Relaxed structures from a DFT study of a free-standing (101) film of 8 cation layers cut from polar orthorhombic (Pca21) HfO2; polar axis c, with 2 H2O taken up on each face and 1 × (H⁺ taken off on the positive face and H⁺ added on the negative face) per 36 Å² cell

They can include metastable forms, forms that only their symmetry keeps from distorting, and reference structures, such as a clean host or a free molecule. Many lattices were held, and may come from another functional. Learned potentials proposed many of the starting structures, and made any amorphous part.

A film (8 H, 16 Hf and 36 O atoms), relaxed in r2SCAN+rVV10:
60
Lattice="5.0147 0 0 0 7.2581 0 0 0 32" pbc="T T F"
H 1.82 4.451 6.997
O 1.236 4.193 7.708
H 4.515 1.35 8.253
O 4.816 0.523 8.643
H 3.39 6.01 8.957
Hf 1.251 3.981 9.649
O 2.672 5.85 9.59
O 2.161 2.067 9.779
O 4.475 3.31 9.914
Hf 1.248 0.261 9.978
O 0.335 5.766 10.568
Hf 3.583 2.234 11.365
O 2.238 3.961 11.526
O 2.671 0.167 11.62
O 0.288 1.124 11.582
Hf 3.673 5.535 11.69
O 4.578 3.861 12.528
Hf 1.331 0.31 13.278
O 2.684 2.052 13.309
O 2.278 5.579 13.446
O 4.629 6.478 13.363
Hf 1.318 3.695 13.512
O 0.365 1.951 14.265
O 2.289 0.171 15.149
Hf 3.658 5.681 15.066
O 0.363 4.613 15.211
Hf 3.654 1.81 15.298
O 2.7 3.688 15.253
O 4.628 0.069 16.052
Hf 1.329 3.804 16.891
O 4.628 2.714 16.995
O 2.701 5.544 16.959
O 2.274 1.814 17.065
Hf 1.33 7.18 17.124
O 0.358 5.45 17.876
Hf 3.659 1.929 18.684
O 0.337 0.809 18.822
O 2.295 3.677 18.78
Hf 3.66 5.305 18.937
O 2.705 7.19 18.868
O 4.637 3.561 19.676
Hf 1.322 0.045 20.509
O 2.638 1.776 20.539
O 2.207 5.363 20.65
O 4.603 6.181 20.68
Hf 1.359 3.432 20.762
O 0.319 1.69 21.511
O 2.804 3.499 22.345
Hf 3.532 5.472 22.309
O 2.325 7.229 22.416
Hf 3.622 1.596 22.496
O 0.361 4.414 22.455
H 0.488 3.876 23.247
H 0.551 7.062 23.33
O 4.596 7.069 23.387
O 4.013 2.42 24.36
O 3.331 4.922 24.485
H 3.573 3.94 24.586
H 4.436 1.846 25.003
H 3.946 5.463 24.992

A film (8 H, 16 Hf and 36 O atoms), relaxed in r2SCAN+rVV10:
60
Lattice="5.0147 0 0 0 7.2581 0 0 0 32.1" pbc="T T F"
H 1.964 4.196 6.993
O 1.458 4.128 7.799
H 4.46 7.22 8.264
O 0.088 0.597 8.594
H 4.452 2.58 9.08
Hf 1.459 4.087 9.732
O 4.584 3.186 9.833
O 2.684 5.822 9.804
O 2.276 2.048 9.914
Hf 1.387 0.179 10.043
O 0.318 5.71 10.589
Hf 3.621 2.179 11.522
O 0.315 1.06 11.632
O 2.324 3.931 11.629
Hf 3.67 5.57 11.713
O 2.715 0.195 11.775
O 4.666 3.825 12.462
Hf 1.318 0.307 13.368
O 2.691 2.069 13.416
O 2.283 5.575 13.53
O 4.648 6.453 13.453
Hf 1.324 3.704 13.58
O 0.347 1.957 14.32
Hf 3.656 5.688 15.145
O 2.29 0.18 15.238
O 2.701 3.696 15.345
O 0.347 4.591 15.278
Hf 3.655 1.817 15.394
O 4.635 0.075 16.13
Hf 1.328 3.812 16.971
O 2.696 5.553 17.044
O 4.632 2.713 17.085
O 2.274 1.821 17.155
Hf 1.33 7.188 17.212
O 0.349 5.453 17.952
Hf 3.656 1.936 18.774
O 0.332 0.813 18.911
O 2.291 3.685 18.865
Hf 3.656 5.312 19.022
O 2.702 7.197 18.957
O 4.633 3.569 19.764
Hf 1.318 0.051 20.598
O 2.633 1.782 20.627
O 2.203 5.37 20.736
Hf 1.356 3.44 20.848
O 4.6 6.186 20.766
O 0.316 1.698 21.602
O 2.805 3.507 22.427
Hf 3.53 5.478 22.395
O 0.361 4.423 22.544
O 2.322 7.234 22.503
Hf 3.616 1.602 22.585
H 0.503 3.895 23.339
H 0.547 7.068 23.42
O 4.592 7.075 23.475
O 3.965 2.414 24.46
O 3.316 4.925 24.57
H 3.547 3.94 24.674
H 4.38 1.838 25.107
H 3.928 5.461 25.086

A film (8 H, 16 Hf and 36 O atoms), relaxed in r2SCAN+rVV10:
60
Lattice="5.0147 0 0 0 7.2581 0 0 0 32" pbc="T T F"
H 1.923 4.501 7.013
H 0.684 1.171 7.526
O 1.508 3.997 7.711
O 0.523 0.509 8.2
H 4.207 2.82 8.937
O 4.549 3.214 9.75
Hf 1.444 4.063 9.659
O 2.675 5.761 9.713
O 2.296 2.055 9.84
Hf 1.411 0.144 9.909
O 0.301 5.728 10.468
Hf 3.616 2.168 11.436
O 0.308 1.05 11.485
O 2.308 3.921 11.557
Hf 3.664 5.553 11.605
O 2.716 0.184 11.65
O 4.666 3.824 12.356
Hf 1.308 0.299 13.243
O 2.678 2.052 13.317
O 4.637 6.454 13.345
O 2.272 5.577 13.425
Hf 1.318 3.698 13.483
O 0.327 1.946 14.196
Hf 3.644 5.688 15.037
O 2.271 0.176 15.128
O 2.691 3.691 15.238
O 0.336 4.589 15.174
Hf 3.643 1.808 15.286
O 4.62 0.071 16.026
Hf 1.319 3.81 16.866
O 2.687 5.55 16.937
O 2.265 1.818 17.048
O 4.625 2.707 16.975
Hf 1.32 7.185 17.102
O 0.341 5.451 17.845
Hf 3.649 1.933 18.665
O 0.325 0.809 18.802
O 2.284 3.682 18.758
O 2.694 7.194 18.848
Hf 3.648 5.31 18.914
O 4.627 3.566 19.654
Hf 1.311 0.049 20.489
O 2.627 1.781 20.519
O 2.197 5.367 20.629
Hf 1.349 3.437 20.74
O 4.593 6.183 20.658
O 0.309 1.695 21.49
O 2.795 3.504 22.324
Hf 3.523 5.476 22.288
O 0.353 4.42 22.434
O 2.316 7.233 22.395
Hf 3.612 1.601 22.476
H 0.488 3.886 23.227
H 0.542 7.066 23.309
O 4.586 7.073 23.365
O 3.995 2.422 24.342
O 3.321 4.926 24.465
H 3.56 3.943 24.566
H 4.415 1.847 24.987
H 3.938 5.465 24.973
